Relaxed structures: Fm-3m Al(110) on F-43m SiGe(110)

2 cells of Al(110) on 1 of SiGe(110), with [001] along [1-10]; the film is strained by −1.7% and −1.7% in the plane and +1.9% along its normal. The learned potential PET-MAD placed the film on the substrate, for up to three pairs of terminations. DFT then relaxed up to 6 Å on each side of the interface, with the rest of the substrate held and the rest of the film rigid, and the same atoms of each slab alone.

The interface (Al18Ge12H2Si12), relaxed in r2SCAN+rVV10:
44
Lattice="3.9106 0 0 0 5.5305 0 0 0 50.4" pbc="T T F"
H 1.962 3.64 7.025
H 0.014 0.519 7.055
Si 0.007 1.399 8.263
Ge 1.963 2.748 8.278
Ge 0.007 0.002 10.198
Si 1.961 4.153 10.197
Si 0.003 1.384 12.15
Ge 1.959 2.767 12.152
Ge 0 0 14.106
Si 1.955 4.148 14.106
Si 0 1.383 16.062
Ge 1.955 2.765 16.062
Ge 0 0 18.017
Si 1.955 4.148 18.017
Si 0 1.383 19.972
Ge 1.955 2.765 19.972
Ge 0 0 21.928
Si 1.955 4.148 21.928
Si 0 1.383 23.883
Ge 1.955 2.765 23.883
Si 1.955 4.147 25.84
Ge 0 5.527 25.839
Si 0.001 1.385 27.791
Ge 1.952 2.757 27.792
Ge 0.015 0.025 29.755
Si 1.978 4.12 29.76
Al 2.925 0.668 32.005
Al 2.77 3.344 31.995
Al 0.895 2.014 33.4
Al 0.896 4.777 33.38
Al 2.847 0.632 34.85
Al 2.854 3.396 34.848
Al 0.895 4.779 36.245
Al 0.896 2.012 36.264
Al 2.85 0.626 37.727
Al 2.85 3.391 37.727
Al 0.893 2.005 39.183
Al 0.893 4.771 39.183
Al 2.851 0.62 40.584
Al 2.851 3.385 40.584
Al 0.896 1.997 42.059
Al 0.896 4.762 42.059
Al 2.852 0.612 43.424
Al 2.852 3.377 43.424

The strained slab of Fm-3m Al(110) alone (Al18), relaxed in r2SCAN+rVV10:
18
Lattice="3.9106 0 0 0 5.5305 0 0 0 25.6" pbc="T T F"
Al 2.859 0.636 7.163
Al 2.859 3.402 7.163
Al 0.903 2.019 8.471
Al 0.903 4.784 8.471
Al 2.859 0.637 9.933
Al 2.859 3.402 9.933
Al 0.903 2.02 11.34
Al 0.903 4.785 11.34
Al 2.859 0.639 12.796
Al 2.859 3.404 12.796
Al 0.902 2.018 14.253
Al 0.902 4.783 14.253
Al 2.86 0.632 15.653
Al 2.86 3.398 15.653
Al 0.905 2.01 17.128
Al 0.905 4.775 17.128
Al 2.861 0.625 18.493
Al 2.861 3.39 18.493
